Relaxed structures from a DFT study of gaseous PS2; name: phosphorus disulfide

They can include metastable forms and fragments. An ion may have rearranged or come apart. Learned potentials proposed many of the starting structures.

The neutral form of PS2 (1 P and 2 S atoms, doublet), relaxed in ωB97X-D3(BJ):
3
pbc="F F F"
P 0.213 0.425 0.178
S -1.567 0.153 0.78
S 1.354 -0.578 -0.958

The cation of PS2 (1 P and 2 S atoms, charge +1, singlet), relaxed in ωB97X-D3(BJ):
3
pbc="F F F"
P 0.442 0.937 0.385
S -1.123 -0.279 0.379
S 0.681 -0.658 -0.764

The anion of PS2 (1 P and 2 S atoms, charge -1, singlet), relaxed in ωB97X-D3(BJ):
3
pbc="F F F"
P 0.259 0.633 0.168
S -1.523 0.034 0.741
S 1.264 -0.667 -0.909
